Relaxed surfaces of Mg2GeO4 (Fd-3m)

Miller indices refer to the conventional cell with roughly a = 8.2 Å. A slab's termination, or an adsorbate's site, needn't be the most stable one. Unless it was free, the lattice is the bulk crystal's, which may come from another functional.

A (210) slab (12 Ge, 24 Mg and 48 O atoms), relaxed in r2SCAN with the first 34 atoms held:
84
Lattice="8.2476 0 0 -4.1238 9.2211 0 0 0 25.3853" pbc="T T F"
Mg 2.062 2.766 10.848
O 4.126 2.765 10.846
O -2.06 7.38 10.848
O 2.06 7.374 10.849
Mg 4.124 7.377 10.848
O -0.002 2.767 10.851
Ge 1.031 5.994 11.31
O 0.002 0.001 11.773
O 4.122 -0.001 11.768
Mg 6.186 0 11.771
O -2.06 4.608 11.771
O 2.06 4.613 11.77
Mg 4.124 4.611 11.771
Ge -1.031 3.227 12.232
O 2.06 1.842 12.694
Mg 4.124 1.844 12.693
O 6.188 1.847 12.692
Mg -2.062 6.455 12.693
O 0.002 6.454 12.69
O 4.122 6.456 12.695
Ge 1.031 0.461 13.154
O -0.002 3.688 13.612
Mg 2.062 3.688 13.615
O 4.126 3.689 13.617
O -2.064 8.302 13.614
Mg 0 8.299 13.615
O 2.064 8.296 13.616
Ge 3.093 6.916 14.076
O 0.002 0.921 14.534
O 4.122 0.923 14.54
Mg 6.186 0.922 14.537
O -2.064 5.53 14.538
Mg 0 5.533 14.537
O 2.064 5.535 14.536
O -2.113 9.16 6.927
O 3.917 5.002 7.047
Mg 5.143 3.642 7.261
Ge -2.811 7.979 7.868
Mg 2.189 1.727 7.97
O 4.269 2.061 8.001
O -1.961 6.476 8.021
O 0.264 1.984 8.127
O 1.875 6.548 8.066
Mg -0.028 6.661 8.294
Ge 2.991 5.23 8.487
O 6.185 3.655 8.937
O 4.083 8.272 8.933
Mg 0.034 3.617 9.049
O 2.074 3.791 8.955
Mg 1.99 8.287 9.001
O -0.01 8.391 9.072
Ge 5.167 2.253 9.504
Mg 0.023 0.99 9.783
O 2.097 0.904 9.904
O 6.209 0.88 9.889
Mg -2.106 5.479 9.861
O -0.026 5.517 9.927
O 4.107 5.581 9.899
Ge -1.032 8.774 10.431
Ge 5.205 4.154 14.865
O 6.197 2.814 15.343
O 4.131 7.362 15.443
O 0.031 7.272 15.486
Mg -2.02 7.483 15.547
O 2.053 2.694 15.584
Mg -0.073 2.722 15.658
Ge 3.141 1.315 16.008
Mg 0.01 0.037 16.37
O 2.015 0.062 16.419
O 4.29 4.34 16.368
Mg 2.207 4.427 16.387
O 0.086 4.662 16.471
O 2.092 8.541 16.746
Ge 1.126 7.105 16.909
Mg 4.224 6.154 17.051
O -2.223 6.528 17.236
O 4.294 1.649 17.332
O 7.379 1.612 17.255
Mg 5.736 3.111 17.289
O 2.39 5.994 17.417
Ge -0.948 5.48 17.802
Mg 5.851 0.675 17.924
O 0.118 6.819 18.34
O -1.718 4.222 18.654

A (310) slab (16 Ge, 32 Mg and 64 O atoms), relaxed in r2SCAN:
112
Lattice="8.2476 0 0 0 13.0406 0 0 0 24.7525" pbc="T T F"
O 6.061 1.157 6.839
O 6.073 8.025 6.898
Mg 4.234 8.12 7.416
Mg 6.422 2.967 7.639
Mg 6.133 10.005 7.572
O 0.021 3.428 7.745
O 4.079 9.956 7.7
O 7.97 9.992 7.919
O 4.609 3.454 7.959
Ge 5.381 0.306 8.089
Ge 6.823 7.226 8.27
O 6.129 11.824 8.426
Mg 4.08 5.139 8.509
O 2.108 5.245 8.466
O 6.125 5.669 8.472
Mg 0.089 11.77 8.482
O 2.076 11.829 8.463
Ge 1.025 3.957 9.004
Mg 1.961 0.668 9.137
O 4.041 0.695 9.107
O 3.98 7.147 9.059
O 0.116 7.306 9.07
Ge 3.081 10.54 9.053
O 8.234 0.591 9.162
Mg 2.027 7.006 9.242
O 6.122 8.674 9.5
Mg 0.131 9.264 9.645
O 2.061 2.623 9.704
Mg 4.135 2.687 9.663
O 2.141 9.126 9.659
O 6.259 2.493 9.754
Mg 6.226 4.51 10.272
O 0.019 4.606 10.411
O 4.178 11.064 10.376
Mg 6.233 11.146 10.389
Ge 7.299 1.275 10.469
O 4.117 4.619 10.509
Ge 5.014 7.663 10.475
O 0.024 11.104 10.482
O 2.077 0.011 11.103
Mg 4.128 0.014 11.078
O 6.129 6.456 11.106
Mg 8.209 6.532 11.069
O 6.196 13.035 11.077
O 2.048 6.535 11.164
O 8.212 8.49 11.628
Mg 2.09 2 11.698
O 4.131 1.971 11.679
O 4.075 8.448 11.715
Mg 2.012 8.55 11.711
O 0.052 1.958 11.764
Ge 3.08 5.215 11.8
Ge 1.051 11.761 11.776
O 6.167 10.401 12.283
Mg 0.001 3.91 12.363
O 6.209 3.89 12.355
Mg 4.125 10.435 12.389
O 2.085 10.454 12.397
O 2.043 3.944 12.469
Ge 5.175 2.584 12.976
Mg 6.135 5.795 13.041
O 8.199 5.897 13.038
Ge 7.204 9.13 12.953
O 4.176 12.387 12.988
O 4.089 5.855 13.125
Mg 6.214 12.344 13.055
O 0.008 12.373 13.074
O 6.201 1.293 13.649
O 6.172 7.81 13.589
O 2.005 7.889 13.647
Mg 0.004 1.29 13.675
O 2.072 1.31 13.676
Mg 4.085 7.813 13.683
O 8.24 9.726 14.243
Ge 3.176 0.029 14.284
O 4.148 3.241 14.27
Ge 0.89 6.682 14.278
O 4.143 9.739 14.342
Mg 2.109 3.198 14.364
O 0.054 3.28 14.376
Mg 2.102 9.834 14.481
O 6.185 11.722 15.049
O 2.136 11.852 14.998
Mg 4.255 5.081 15.108
O 6.265 5.219 15.093
Mg 0.011 11.658 15.089
O 1.999 5.67 15.252
Mg 6.151 7.338 15.511
Mg 6.085 0.636 15.615
O 8.165 0.609 15.646
O 4.11 0.713 15.591
Ge 7.205 3.805 15.699
O 4.24 7.038 15.682
O 8.104 7.198 15.693
Ge 5.149 10.388 15.749
Mg 8.204 9.205 16.244
O 2.005 2.52 16.326
O 6.2 2.516 16.289
Mg 4.212 2.575 16.27
O 2.001 8.675 16.281
O 6.231 9.1 16.286
Ge 2.699 7.118 16.482
Ge 1.258 0.998 16.663
O 3.846 4.353 16.834
O 0.485 10.891 16.793
O 4.144 10.917 17.007
O 8.203 4.389 17.053
Mg 2.298 11.378 17.113
Mg 2.009 4.34 17.18
Mg 0.11 6.225 17.337
O 1.937 0.147 17.913
O 1.949 6.32 17.855
